Relaxed structures: amorphous SiO2/HfO2 with an oxide layer of 50% Ag and 50% C

Each slab has the added oxide between SiO2 below and HfO2 above. Learned potentials melted, quenched and relaxed it. DFT then relaxed only its middle, for up to 12 steps.

A slab (Ag4C4Hf24O106Si24), relaxed in r2SCAN:
162
Lattice="10.5 0 0 0 10.5 0 0 0 29" pbc="T T F"
O 3.533 9.895 5.042
O 1.272 0.677 5.13
O 3.287 2.171 5.098
O 3.229 7.18 5.391
O 9.991 2.781 5.485
Si 2.821 0.724 5.645
O 2.45 4.68 5.608
O 9.232 0.253 5.834
O 5.011 3.895 5.785
Si 0.002 1.269 5.892
O 7.404 2.807 5.941
Si 3.462 3.5 6.004
Si 3.416 8.642 6.072
Si 2.376 6.126 6.302
Si 8.826 3.444 6.412
O 8.62 5.064 6.511
O 0.836 6.633 6.464
Si 6.089 3.212 6.789
O 1.993 8.897 6.868
O 4.726 8.61 7.005
O 7.237 9.408 6.959
Si 8.752 9.887 7.133
O 6.768 6.92 7.205
O 3.221 0.674 7.251
O 9.786 8.64 7.306
Si 0.744 7.982 7.395
O 0.48 1.343 7.451
O 5.498 1.942 7.611
O 3.233 3.182 7.604
Si 7.53 5.58 7.627
Si 6.188 8.374 7.623
O 6.457 4.384 7.84
O 3.021 6.167 7.817
O 9.069 2.975 7.954
Si 3.953 1.817 8.153
O 8.807 0.345 8.452
Si 9.789 1.639 8.511
O 1.107 7.469 8.95
O 8.138 5.828 9.102
Si 2.671 6.924 9.216
O 6.007 8.581 9.239
O 3.451 8.303 9.54
O 3.875 1.571 9.72
O 10.386 1.822 9.976
O 5.735 5.274 10.252
Si 7.361 5.179 10.365
O 3.088 5.888 10.4
Si 4.824 8.619 10.373
O 7.844 3.655 10.508
Ag 0.028 8.77 10.546
O 6.282 1.597 10.866
Si 4.747 1.176 11.04
O 8.315 8.046 11.095
O 4.696 10.046 11.138
Si 4.537 5.827 11.198
O 4.936 7.401 11.471
Si 10.236 1.419 11.553
Si 7.385 2.54 11.598
O 7.792 5.949 11.736
O 8.65 1.592 11.941
O 0.191 10.44 11.911
C 8.13 7.249 12.043
O 4.14 2.053 12.272
O 0.568 2.51 12.395
O 4.426 4.812 12.455
O 6.812 3.293 12.888
Ag 8.912 9.628 13.12
Si 4.026 3.401 13.178
O 8.219 7.449 13.277
O 0.179 4.96 13.51
Si 0.887 3.566 13.562
O 2.512 3.638 13.66
Ag 8.545 4.759 13.668
O 2.492 0.129 14.251
O 4.771 3.106 14.649
O 7.182 10.306 14.596
C 1.417 10.374 14.597
Ag 7.475 2.418 14.684
O 1.882 7.16 14.66
O 0.501 2.803 15.034
C 0.761 7.068 14.958
O 0.357 10.109 15.003
O 10.156 7.08 15.31
C 7.489 10.335 15.778
Si 4.325 3.21 16.177
O 7.798 1.002 16.361
O 2.798 2.426 16.35
Si 1.253 3.185 16.378
O 7.514 9.293 16.556
O 1.555 4.701 16.764
O 4.395 4.691 16.782
O 5.054 2.37 17.403
O 8.534 3.565 17.368
O 0.533 2.508 17.71
O 1.861 7.158 17.898
O 1.913 10.281 17.874
Hf 2.985 5.439 18.003
O 7.196 6.83 17.972
O 9.695 6.874 17.983
O 4.377 7.08 17.972
O 4.491 10.262 18.023
Hf 8.717 1.721 18.066
Hf 8.475 8.502 18.143
O 9.559 10.317 18.051
Hf 3.181 1.358 18.189
Hf 8.428 5.236 18.317
Hf 3.119 8.666 18.427
O 3.054 3.378 18.807
O 7.033 1.516 19.144
Hf 5.271 3.425 19.309
O 6.757 4.788 19.349
Hf 5.746 6.876 19.378
Hf 0.549 6.93 19.481
O 6.966 8.804 19.454
Hf 0.527 10.352 19.473
Hf 5.831 10.445 19.518
Hf 1.031 3.26 19.634
O 1.641 5.221 19.639
O 1.874 1.416 19.833
O 4.381 5.237 19.844
O 4.497 1.572 19.933
O 9.801 1.737 19.886
O 9.624 5.069 19.908
O 9.668 8.602 19.933
O 1.715 8.672 19.885
O 4.462 8.613 19.988
O 0.326 3.37 21.593
O 5.573 3.375 21.577
O 0.325 6.872 21.594
O 5.574 6.877 21.573
O 0.324 10.369 21.591
O 5.572 10.378 21.577
O 3.048 3.375 21.775
O 8.3 3.378 21.782
O 3.045 6.875 21.771
O 8.302 6.88 21.782
O 3.046 10.372 21.772
O 8.298 10.382 21.784
Hf 4.165 1.625 22.058
Hf 9.416 1.628 22.078
Hf 4.164 5.127 22.058
Hf 9.417 5.128 22.078
Hf 4.164 8.625 22.056
Hf 9.416 8.631 22.076
Hf 1.585 3.372 23.173
Hf 6.826 3.379 23.165
Hf 1.584 6.873 23.172
Hf 6.826 6.88 23.162
Hf 1.583 10.371 23.171
Hf 6.824 10.38 23.166
O 0.293 1.622 23.546
O 5.535 1.632 23.534
O 5.533 5.132 23.532
O 0.289 8.629 23.55
O 5.533 8.63 23.53
O 2.735 1.622 23.59
O 7.976 1.631 23.6
O 0.289 5.121 23.551
O 2.731 5.126 23.59
O 7.973 5.13 23.595
O 2.733 8.62 23.59
O 7.973 8.631 23.596

A slab (Ag4C4Hf24O106Si24), relaxed in r2SCAN:
162
Lattice="10.5 0 0 0 10.5 0 0 0 29" pbc="T T F"
O 6.418 1.572 5.106
O 6.151 4.342 5.131
O 4.098 6.416 5.107
O 1.29 6.825 5.151
O 8.534 3.008 5.278
O 9.166 7.465 5.251
O 7.341 9.453 5.412
O 0.769 2.7 5.677
Si 6.956 3.012 5.675
O 10.021 4.987 5.74
Si 5.498 5.743 5.739
O 6.619 6.899 5.683
O 4.811 10.078 5.671
Si 2.75 7.057 5.846
Si 6.309 0.128 5.865
Si 10.364 6.546 5.881
Si 7.791 7.989 5.965
O 2.642 0.963 6.136
Si 9.867 3.431 6.086
O 2.774 8.665 6.077
Si 3.431 10.082 6.499
Si 2.055 2.389 6.634
O 3.116 3.634 6.654
O 5.06 5.32 7.245
O 2.64 6.227 7.239
O 6.863 2.955 7.308
O 6.517 0.387 7.45
O 10.346 6.828 7.492
Si 3.524 4.917 7.598
O 8.091 8.083 7.573
O 9.66 3.035 7.661
O 3.594 10.123 8.106
O 1.585 2.335 8.192
Si 6.589 1.735 8.335
Si 9.029 7.041 8.412
O 8.13 5.674 8.586
Si 0.158 2.585 8.846
O 5.03 1.768 8.953
O 3.281 4.431 9.097
Si 4.268 0.387 9.378
O 10.185 1.141 9.377
O 7.611 1.464 9.559
O 5.727 4.667 9.702
O 9.544 7.642 9.819
Si 7.201 5.25 9.867
O 0.073 3.645 10.08
O 5.449 10.051 10.16
Si 8.934 0.995 10.384
Si 4.224 4.743 10.38
O 3.077 0.422 10.536
O 1.183 9.092 10.494
O 8.005 4.112 10.648
O 3.823 6.329 10.664
O 7.045 6.577 10.776
Si 10.11 8.716 10.885
O 9.067 9.978 10.898
Si 9.416 3.642 11.232
Si 2.406 9.703 11.376
O 9.154 2.065 11.611
O 3.867 8.69 11.607
O 4.021 3.981 11.725
Si 5.385 9.626 11.716
Si 3.84 7.021 12.091
O 6.66 8.708 12.094
Si 6.757 7.097 12.258
Ag 4.736 2.181 12.448
O 9.778 4.695 12.402
O 10.168 8.131 12.384
O 5.263 6.746 12.813
O 5.13 0.132 12.902
O 1.903 9.756 12.894
O 2.564 6.969 13.049
O 1.031 2.149 13.179
O 7.907 6.555 13.239
Si 9.141 5.572 13.615
C 0.411 1.395 13.795
Hf 1.096 8.067 13.764
O 6.5 2.441 14.259
O 10.295 0.638 14.439
O 10.38 6.387 14.395
O 2.976 3.446 14.807
O 8.779 4.61 14.84
Ag 5.67 9.595 14.75
C 3.551 4.456 14.856
O 4.12 5.46 14.944
C 6.253 2.48 15.442
O 1.165 8.646 15.693
O 6.043 3.597 16.115
Hf 10.243 5.068 16.136
Ag 8.127 8.914 16.149
O 6.176 1.363 16.196
O 0.419 3.028 16.183
O 6.158 8.092 16.224
O 1.404 6.003 16.734
Ag 1.24 0.152 16.857
C 9.985 2.68 16.975
O 9.12 3.591 17.352
Hf 0.661 7.726 17.402
O 9.863 1.56 17.528
O 9.486 6.395 17.477
O 9.75 9.23 17.575
O 4.218 2.529 17.837
O 4.319 5.977 17.773
Hf 5.506 4.229 17.93
Hf 5.72 7.577 18.022
O 4.74 9.599 17.966
Hf 5.662 0.976 18.116
O 6.834 5.697 18.354
O 7.442 0.431 18.77
O 6.702 2.814 18.806
O 2.094 7.886 18.82
O 2.136 0.696 18.884
O 1.956 4.244 19.143
O 7.362 8.021 19.128
Hf 8.612 2.405 19.244
Hf 3.033 5.92 19.296
Hf 8.557 6.166 19.284
Hf 8.781 9.52 19.289
Hf 3.272 9.563 19.339
Hf 2.953 2.526 19.36
O 4.434 4.311 19.799
O 9.332 4.28 19.798
O 4.444 7.73 19.804
O 9.845 7.714 19.816
O 4.492 0.834 19.862
O 9.712 0.782 19.903
O 3.256 2.522 21.445
O 8.506 2.522 21.448
O 3.256 6.024 21.446
O 8.506 6.023 21.448
O 3.257 9.522 21.445
O 8.507 9.52 21.447
O 0.534 2.519 21.648
O 5.785 2.521 21.643
O 0.534 6.019 21.646
O 5.785 6.02 21.642
O 0.535 9.52 21.645
O 5.785 9.522 21.642
Hf 4.674 0.772 21.93
Hf 9.924 0.767 21.933
Hf 4.673 4.272 21.929
Hf 9.922 4.269 21.934
Hf 4.672 7.771 21.928
Hf 9.922 7.769 21.933
Hf 2.01 2.519 23.033
Hf 7.259 2.52 23.033
Hf 2.01 6.018 23.033
Hf 7.259 6.02 23.033
Hf 2.011 9.518 23.032
Hf 7.258 9.52 23.032
O 3.307 0.771 23.402
O 8.556 0.769 23.405
O 3.305 4.271 23.401
O 8.555 4.272 23.407
O 3.306 7.771 23.404
O 8.555 7.771 23.407
O 0.865 0.768 23.458
O 6.114 0.772 23.455
O 0.864 4.269 23.461
O 6.114 4.272 23.456
O 0.866 7.769 23.458
O 6.114 7.771 23.454

A slab (Ag4C4Hf24O106Si24), relaxed in r2SCAN:
162
Lattice="10.5 0 0 0 10.5 0 0 0 29" pbc="T T F"
O 2.559 4.74 5.003
O 4.433 6.752 5.017
O 5.259 4.156 5.073
O 10.474 4.151 5.34
O 2.59 8.597 5.45
Si 4.066 5.213 5.451
O 5.133 9.379 5.513
O 5.955 1.586 5.558
O 10.284 9.016 5.728
O 7.864 3.404 5.751
Si 6.244 3.152 5.937
Si 4.122 8.143 5.856
Si 1.242 4.993 5.955
O 0.971 6.608 5.986
O 7.634 10.082 6.014
Si 6.064 0.06 6.171
Si 1.165 8.214 6.157
Si 9.262 3.897 6.415
Si 8.955 9.348 6.654
O 3.843 5.244 7.05
O 9.126 5.378 7.057
O 8.441 7.936 7.227
O 5.896 3.523 7.483
O 1.379 4.453 7.507
O 4.256 7.725 7.454
O 9.848 2.943 7.63
O 5.434 0.229 7.671
O 1.408 8.662 7.691
O 6.817 6.023 7.831
Si 8.358 6.497 7.907
O 9.446 10.3 7.868
Ag 3.32 1.223 8.034
Si 3.867 6.323 8.244
Si 6.134 4.733 8.545
Si 0.545 3.571 8.604
O 2.483 6.768 8.925
Si 6.07 0.206 9.229
O 1.507 2.415 9.2
O 4.845 5.494 9.243
Si 2.091 8.455 9.192
O 7.596 0.721 9.305
O 1.977 10.404 9.313
O 8.759 6.332 9.44
Si 9.043 10.476 9.405
O 6.879 4.051 9.774
O 0.049 4.478 9.84
O 6.127 9.261 9.966
Si 1.213 1.058 10.118
O 5.148 1.247 10.079
O 3.458 8.634 10.137
O 9.011 9.029 10.133
O 10.092 0.93 10.162
O 0.954 8.343 10.327
Si 9.482 5.436 10.595
Si 10.093 8.235 11.092
Si 7.019 4.066 11.403
O 8.588 4.478 11.544
O 9.968 6.664 11.519
O 1.675 1.35 11.641
Si 6.2 9.098 11.601
Si 5.478 1.481 11.694
Si 3.439 8.419 11.741
O 6.653 2.554 11.877
O 5.019 8.145 12.1
O 6.051 0.079 12.238
O 6.109 5.056 12.248
O 7.548 8.515 12.225
Ag 4.067 5.618 12.275
O 2.599 7.214 12.394
O 4.103 1.816 12.466
O 10.059 9.016 12.532
O 3.083 9.822 12.483
Si 2.772 0.881 12.745
Si 8.662 8.858 13.346
O 8.672 7.324 14.062
Ag 6.766 5.524 14.241
O 2.344 1.017 14.286
Ag 1.881 7.766 14.318
O 8.374 9.977 14.415
O 2.337 4.808 14.843
O 5.051 7.69 15.243
C 8.705 7.234 15.37
C 2.564 4.008 15.634
C 4.723 8.752 15.554
O 4.335 9.821 15.824
Hf 1.865 0.123 16.02
O 7.885 6.509 15.952
O 9.585 7.981 15.953
O 0.048 0.522 16.105
O 9.928 4.202 16.141
O 1.635 8.674 16.239
O 2.863 3.161 16.394
Hf 8.74 10.172 16.419
O 7.896 3.526 16.834
O 7.102 9.097 16.845
C 9.168 3.86 17.012
Hf 0.514 7.656 17.679
O 1.731 6.132 17.808
O 2.526 0.74 17.863
O 8.417 1.052 17.898
O 5.96 6.571 18.093
O 5.55 1.186 18.202
O 9.251 6.599 18.245
Hf 7.525 7.736 18.194
O 9.479 9.226 18.155
O 9.53 3.785 18.322
Hf 3.735 2.335 18.503
Hf 7.093 2.555 18.479
O 5.23 3.722 18.477
O 2.459 3.595 19.227
O 1.291 8.607 19.206
Hf 9.033 0.06 19.617
Hf 5.739 5.377 19.604
Hf 2.176 5.463 19.602
O 7.278 9.209 19.631
O 4.014 9.268 19.604
Hf 9.072 5.232 19.707
Hf 2.224 10.202 19.71
Hf 5.606 10.327 19.737
O 7.365 4.027 19.808
O 0.371 0.774 20.11
O 3.863 1.299 20.201
O 7.394 1.278 20.196
O 0.37 6.066 20.25
O 3.943 6.19 20.167
O 7.475 6.502 20.183
O 2.148 5.191 21.837
O 5.649 5.192 21.838
O 9.15 5.191 21.836
O 2.149 10.44 21.839
O 5.648 10.441 21.839
O 9.151 10.441 21.839
O 2.149 2.466 22.031
O 5.649 2.467 22.033
O 9.147 2.467 22.031
O 2.148 7.718 22.029
O 5.649 7.718 22.032
O 9.148 7.717 22.031
Hf 0.397 1.352 22.321
Hf 3.898 1.351 22.322
Hf 7.398 1.352 22.322
Hf 0.398 6.602 22.319
Hf 3.898 6.603 22.32
Hf 7.398 6.603 22.32
Hf 2.149 3.938 23.42
Hf 5.649 3.938 23.421
Hf 9.149 3.938 23.42
Hf 2.149 9.187 23.421
Hf 5.65 9.188 23.422
Hf 9.15 9.188 23.422
O 0.398 2.791 23.843
O 3.899 2.791 23.846
O 7.398 2.79 23.849
O 0.398 5.232 23.794
O 3.898 5.232 23.794
O 7.4 5.231 23.794
O 0.399 8.04 23.845
O 3.898 8.04 23.846
O 7.399 8.039 23.848
O 0.399 10.482 23.796
O 3.899 10.482 23.797
O 7.398 10.48 23.796

A slab (Ag4C4Hf24O106Si24), relaxed in r2SCAN:
162
Lattice="10.5 0 0 0 10.5 0 0 0 29" pbc="T T F"
O 8.712 0.802 5.056
O 3.571 0.845 5.223
O 0.924 1.578 5.17
O 3.072 6.178 5.212
O 9.361 3.34 5.298
O 2.744 3.464 5.311
O 8.337 8.736 5.497
O 6.132 10.405 5.454
Si 9.87 1.815 5.635
O 0.664 5.128 5.619
Si 2.43 1.911 5.74
O 8.807 6.131 5.707
O 4.128 8.732 5.681
Si 7.721 10.218 5.799
Si 2.249 4.91 5.86
Si 9.651 4.77 6.041
Si 4.583 10.281 5.981
Si 3.612 7.319 6.268
Si 8.448 7.494 6.537
O 4.711 6.505 7.146
O 9.931 1.533 7.239
O 7.008 7.413 7.231
O 2.352 7.602 7.277
O 2.51 1.845 7.367
O 7.852 10.403 7.412
O 2.392 4.998 7.485
O 4.439 0.126 7.584
O 9.295 4.494 7.614
O 9.434 7.773 7.815
O 7.606 2.42 7.908
O 6.715 4.896 7.996
Si 6.062 6.389 8.006
Si 8.604 1.15 8.093
Si 2.115 6.365 8.316
Si 3.667 1.329 8.385
Si 7.96 3.932 8.366
O 4.771 2.489 8.761
O 0.621 6.297 8.931
Si 10.144 7.527 9.252
O 2.785 0.79 9.587
O 8.913 0.874 9.647
O 3.05 6.438 9.618
O 5.828 6.728 9.573
O 8.25 4.035 9.941
O 0.556 8.729 9.89
Ag 7.271 8.867 9.888
Si 5.28 2.581 10.348
O 8.922 7.163 10.288
O 6.622 1.67 10.519
O 5.463 4.183 10.671
O 0.233 3.646 10.752
Si 8.079 1.198 11.035
Si 5.589 5.796 10.956
Si 2.833 1.017 11.189
Si 9.229 3.826 11.229
Si 2.8 6.222 11.221
O 4.283 1.776 11.347
Si 1.269 8.899 11.392
O 2.386 4.714 11.552
O 2.483 9.972 11.612
O 6.874 6.225 11.77
O 4.325 6.365 11.757
Si 8.423 6.594 11.769
O 1.828 7.408 11.764
O 8.079 10.232 11.755
O 1.826 2.037 11.856
O 8.709 2.411 11.896
Si 1.296 3.581 12.038
O 9.129 5.193 12.111
O 0.069 9.413 12.324
O 8.6 7.806 12.8
Si 9.043 9.379 12.873
O 0.656 3.854 13.418
O 5.581 5.533 14.3
O 8.883 9.984 14.303
O 3.757 4.115 14.396
C 4.669 4.831 14.364
Ag 9.662 4.098 14.918
O 6.434 1.709 15.229
O 5.422 8.615 15.207
O 8.658 1.964 15.486
C 7.446 2.403 15.461
O 7.337 3.715 15.663
Ag 7.709 8.165 15.782
O 0.462 9.097 15.826
Hf 9.789 0.171 16.048
O 1.063 1.518 15.973
Ag 4.467 2.058 16.231
C 5.09 9.002 16.32
O 5.175 10.245 16.745
C 1.205 2.461 16.788
O 4.73 5.516 17.013
O 7.715 6.334 17.148
O 8.265 10.17 17.116
O 2.387 2.818 17.209
O 0.147 3.102 17.208
Hf 6.493 4.757 17.287
O 4.657 8.226 17.312
Hf 1.151 8.497 17.569
O 10.211 7.118 18.107
O 2.756 9.934 18.089
O 2.312 6.83 18.209
O 0.06 10.25 18.216
O 5.236 3.218 18.423
O 7.945 3.504 18.375
Hf 4.295 6.552 18.644
Hf 4.873 9.873 18.778
O 6.754 8.713 18.876
Hf 10.008 3.328 19.146
Hf 7.93 6.931 19.071
Hf 8.249 10.152 19.101
O 6.423 0.747 19.209
O 6.273 5.771 19.168
Hf 2.872 3.217 19.255
O 1.214 4.499 19.332
O 1.077 2.012 19.48
Hf 1.637 0.044 19.577
Hf 6.697 2.657 19.596
Hf 0.807 6.515 19.637
O 3.645 1.307 19.808
O 8.889 1.596 19.843
O 3.734 4.955 19.847
O 1.201 8.547 19.785
O 9.33 5.244 19.851
O 4.18 8.354 19.866
O 9.013 8.482 19.939
O 2.487 3.222 21.473
O 7.742 3.24 21.472
O 2.493 6.711 21.479
O 7.745 6.74 21.471
O 2.487 10.235 21.482
O 7.739 10.229 21.48
O 5.016 3.231 21.66
O 10.264 3.233 21.674
O 5.018 6.728 21.662
O 10.272 6.734 21.671
O 5.011 10.232 21.676
O 10.265 10.231 21.687
Hf 3.896 1.483 21.962
Hf 9.153 1.483 21.965
Hf 3.897 4.978 21.956
Hf 9.152 4.986 21.958
Hf 3.904 8.477 21.96
Hf 9.152 8.481 21.969
Hf 1.236 3.229 23.061
Hf 6.481 3.235 23.053
Hf 1.236 6.725 23.063
Hf 6.486 6.731 23.053
Hf 1.237 10.229 23.07
Hf 6.484 10.233 23.061
O 2.526 1.482 23.439
O 7.772 1.49 23.427
O 2.526 4.969 23.433
O 7.773 4.99 23.423
O 2.528 8.473 23.427
O 7.776 8.482 23.436
O 0.085 1.484 23.495
O 5.333 1.488 23.485
O 0.083 4.984 23.491
O 5.331 4.982 23.482
O 0.087 8.476 23.5
O 5.337 8.479 23.484

A slab (Ag4C4Hf24O106Si24), relaxed in r2SCAN:
162
Lattice="10.5 0 0 0 10.5 0 0 0 29" pbc="T T F"
O 4.519 5.859 5.079
O 6.736 7.377 5.218
O 4.384 8.617 5.181
O 4.951 3.143 5.414
O 5.227 0.574 5.616
O 8.844 5.83 5.556
Si 5.155 7.275 5.602
O 8.979 3.137 5.755
O 2.621 10.382 5.868
O 0.638 4.596 6.013
Si 4.517 4.554 6.07
Si 4.161 9.939 6.087
Si 8.043 7.101 6.153
O 9.036 8.365 6.215
O 8.569 0.456 6.261
O 1.422 2.11 6.323
Si 9.541 4.578 6.272
Si 5.426 1.963 6.431
Si 8.461 1.982 6.777
O 3.075 4.313 6.763
Si 1.598 0.597 6.903
Si 1.624 3.633 6.877
O 6.899 2.22 6.996
Si 9.264 9.726 7.051
O 0.322 10.137 7.096
O 5.689 4.797 7.177
O 5.017 7.252 7.228
O 7.51 6.721 7.65
O 4.37 9.854 7.727
O 4.508 1.939 7.784
O 9.303 4.631 7.905
Si 6.006 6.187 7.949
O 9.339 2.092 8.158
O 2.257 0.732 8.382
O 1.1 3.578 8.43
O 8.564 9.489 8.519
Si 3.866 0.668 8.568
Si 10.008 3.449 8.79
O 5.685 6.079 9.486
O 3.851 0.474 10.188
Ag 3.16 8.543 10.242
Si 8.63 9.492 10.161
O 10.117 3.576 10.38
O 9.211 0.469 10.647
O 7.065 9.185 10.556
O 1.953 6.909 10.729
O 2.219 2.448 10.909
Si 5.572 5.622 11.021
O 9.467 8.434 11.077
O 6.303 4.174 11.185
Si 2.65 0.928 11.278
O 1.217 0.128 11.367
Si 0.894 3.299 11.385
O 4.038 5.391 11.415
Si 2.535 5.915 11.801
O 6.32 6.84 11.818
Si 10.254 0.699 11.892
Si 6.497 8.449 11.897
O 1.475 4.641 12.035
O 5.007 9.079 12.104
O 0.11 2.239 12.387
O 7.096 1.913 12.547
Si 6.335 3.343 12.58
O 3.397 0.604 12.671
O 4.705 3.049 12.956
Hf 9.633 8.249 13.086
O 7.485 8.888 13.134
O 9.521 0.019 13.187
O 2.78 6.523 13.301
Si 4.374 9.98 13.306
O 1.03 8.472 13.511
O 6.835 4.342 13.7
O 9.489 6.39 13.741
Hf 7.483 0.522 13.901
O 5.556 0.125 14.174
C 4.202 3.099 14.171
Si 2.335 7.808 14.159
O 3.509 8.977 14.235
O 2.935 3.05 14.269
Ag 0.66 3.515 14.656
O 4.956 3.159 15.196
O 9.103 4.115 15.232
Si 9.267 5.742 15.216
O 9.45 8.516 15.293
O 7.545 1.901 15.368
Hf 6.988 3.994 15.641
O 7.737 6.127 15.747
O 2.272 7.375 15.707
O 8.057 10.085 15.954
C 8.725 8.998 16.174
O 10.446 6.041 16.276
Ag 2.726 2.6 16.442
Ag 3.929 8.903 16.632
O 5.761 5.055 16.971
Hf 8.003 1.386 17.307
O 8.605 8.415 17.339
Hf 6.696 6.772 17.43
Hf 1.269 7.003 17.396
O 7.273 3.161 17.594
O 5.79 8.586 17.727
O 9.96 2.125 17.8
O 3.231 0.96 17.856
O 1.776 8.926 17.906
O 9.589 0.087 18.429
O 4.774 2.494 18.378
O 6.774 0.533 18.517
C 10.416 1.141 18.477
O 2.572 6.047 18.459
C 4.163 1.451 18.628
O 7.883 5.833 18.587
Hf 6.067 4.261 18.985
O 10.298 6.898 18.977
O 0.997 1.119 19.084
O 5.416 6.289 19.106
Hf 9.463 8.658 19.314
Hf 5.869 9.578 19.42
Hf 2.362 9.983 19.438
O 4.338 0.677 19.683
Hf 9.386 5.156 19.902
O 0.389 4.065 20.046
Hf 3.676 6.179 20.006
O 3.958 8.667 20.009
O 4.263 4.294 20.115
O 7.62 8.784 20.058
O 7.702 3.921 20.155
O 0.676 9.157 20.181
O 2.393 7.394 21.73
O 5.887 7.389 21.734
O 9.385 7.39 21.73
O 2.397 2.137 21.754
O 5.889 2.135 21.756
O 9.384 2.135 21.756
O 2.393 4.664 21.939
O 5.889 4.662 21.95
O 9.39 4.661 21.945
O 2.396 9.92 21.928
O 5.898 9.918 21.931
O 9.393 9.919 21.929
Hf 0.642 3.549 22.237
Hf 4.141 3.546 22.242
Hf 7.638 3.548 22.243
Hf 0.644 8.804 22.208
Hf 4.145 8.801 22.209
Hf 7.644 8.8 22.212
Hf 2.397 0.88 23.332
Hf 5.896 0.88 23.335
Hf 9.394 0.879 23.334
Hf 2.393 6.142 23.319
Hf 5.889 6.142 23.326
Hf 9.391 6.142 23.321
O 0.643 2.175 23.707
O 4.143 2.174 23.716
O 7.638 2.176 23.717
O 0.64 7.434 23.68
O 4.139 7.434 23.687
O 7.638 7.434 23.688
O 0.645 10.231 23.746
O 4.147 10.23 23.746
O 0.643 4.994 23.755
O 4.138 4.992 23.762
O 7.641 4.994 23.76
O 7.648 10.231 23.751

A slab (Ag4C4Hf24O106Si24), relaxed in r2SCAN:
162
Lattice="10.5 0 0 0 10.5 0 0 0 29" pbc="T T F"
O 7.79 6.24 5.028
O 10.41 6.859 5.018
O 4.939 6.402 5.08
O 6.233 4.165 5.253
O 9.533 4.225 5.358
O 2.525 7.428 5.403
O 0.733 9.463 5.389
O 2.498 0.951 5.568
O 7.831 2.153 5.65
Si 6.339 5.727 5.583
Si 9.263 5.832 5.611
O 10.414 1.648 5.675
Si 0.988 7.881 5.739
O 5.089 1.95 5.812
Si 1.001 0.464 6.016
Si 6.422 2.822 6.121
Si 9.294 2.764 6.084
Si 3.802 6.824 6.195
Si 3.625 1.691 6.48
O 2.949 3.075 6.966
O 3.467 5.588 7.228
O 6.349 5.993 7.19
O 9.305 6.053 7.235
O 4.55 7.909 7.16
O 0.857 7.606 7.341
O 0.977 0.293 7.622
O 1.061 4.887 7.578
O 3.947 0.714 7.713
O 9.174 3.035 7.708
O 6.599 3.22 7.708
O 7.126 8.416 7.665
Si 2.572 4.368 7.841
Si 5.906 7.375 7.895
Si 0.24 6.236 7.971
O 9.079 9.995 8.353
O 6.504 0.295 8.458
Si 7.905 3.385 8.685
Si 7.565 9.588 8.684
Si 4.958 0.546 8.934
Si 0.064 10.414 8.89
O 2.862 4.111 9.372
O 8.017 4.819 9.49
O 5.69 7.136 9.499
O 0.325 6.322 9.572
O 0.741 9.212 9.744
O 4.481 9.729 9.759
O 10.451 1.173 9.906
O 4.815 1.803 9.944
O 7.755 2.316 9.897
Ag 4.335 5.432 9.955
O 7.436 8.981 10.208
Si 6.467 7.815 10.794
Si 8.118 5.225 11.083
Si 0.511 6.047 11.162
Si 1.103 8.989 11.313
Si 4.16 9.479 11.331
O 7.284 6.582 11.424
Si 10.485 1.274 11.527
Si 7.639 2.417 11.51
O 2.705 8.848 11.518
Si 4.671 1.852 11.558
O 9.617 5.388 11.617
O 1.688 5.035 11.667
O 0.581 7.541 11.817
O 5.338 8.424 11.79
O 1.018 2.433 11.949
O 7.555 3.98 11.935
O 3.644 3.037 11.994
O 4.149 0.404 12.099
O 8.961 1.62 12.054
O 6.223 1.879 12.099
O 0.466 10.296 12.079
Si 2.108 3.584 12.351
O 2.093 3.799 13.948
O 7.577 0.097 14.63
C 8.16 1.086 14.736
O 8.755 2.093 14.796
C 5.189 3.843 15.625
O 4.292 4.591 15.592
O 6.011 3.046 15.661
O 6.786 6.037 15.688
O 8.488 4.587 15.811
Hf 2.074 3.795 15.922
C 7.891 5.685 16.162
O 0.528 2.597 16.326
O 2.285 10.324 16.402
O 4.408 9.576 16.561
O 1.662 5.461 16.821
Ag 6.126 7.955 16.81
C 3.342 9.988 17.032
O 2.991 2.468 17.084
Hf 9.149 3.063 17.055
O 8.472 6.409 17.08
O 8.084 1.432 17.257
Ag 5.761 0.894 17.709
Hf 1.581 1.277 17.848
O 7.672 3.987 18.387
O 7.283 9.585 18.418
O 3.208 10.253 18.377
O 10.377 4.38 18.522
Ag 5.397 5.81 18.513
O 0.087 9.922 18.522
O 10.228 1.906 18.555
O 3.405 4.782 18.773
Hf 1.621 5.748 18.792
Hf 8.8 0.363 18.859
Hf 8.719 5.739 19.012
O 5.031 7.905 19.236
O 10.319 6.864 19.378
O 5.263 2.247 19.509
O 2.172 7.587 19.489
O 1.953 2.163 19.681
O 7.388 6.806 19.871
Hf 6.937 3.182 20.145
Hf 3.667 3.347 20.072
Hf 0.293 8.685 20.078
Hf 6.776 8.652 20.088
Hf 3.581 8.97 20.06
Hf 0.035 3.151 20.174
O 8.448 1.825 20.254
O 8.845 9.537 20.548
O 1.582 4.564 20.586
O 5.357 4.483 20.692
O 8.834 4.461 20.662
O 1.799 9.864 20.702
O 5.273 9.93 20.709
O 0.033 3.345 22.276
O 3.53 3.344 22.275
O 7.031 3.345 22.277
O 0.029 8.595 22.277
O 3.532 8.595 22.279
O 7.031 8.595 22.279
O 0.033 0.62 22.471
O 3.534 0.619 22.471
O 7.031 0.619 22.476
O 0.035 5.87 22.469
O 3.531 5.87 22.472
O 7.032 5.868 22.475
Hf 1.782 4.756 22.76
Hf 5.281 4.756 22.76
Hf 8.783 4.756 22.76
Hf 1.782 10.007 22.761
Hf 5.282 10.006 22.765
Hf 8.782 10.005 22.763
Hf 0.033 2.092 23.859
Hf 3.533 2.091 23.859
Hf 7.032 2.091 23.86
Hf 0.034 7.34 23.859
Hf 3.532 7.341 23.861
Hf 7.033 7.341 23.861
O 1.782 3.384 24.232
O 5.278 3.383 24.231
O 8.783 3.382 24.23
O 1.778 8.634 24.231
O 5.282 8.633 24.236
O 8.782 8.631 24.233
O 1.783 0.944 24.285
O 5.281 0.944 24.29
O 8.783 0.943 24.286
O 1.783 6.193 24.288
O 5.28 6.194 24.285
O 8.785 6.191 24.285
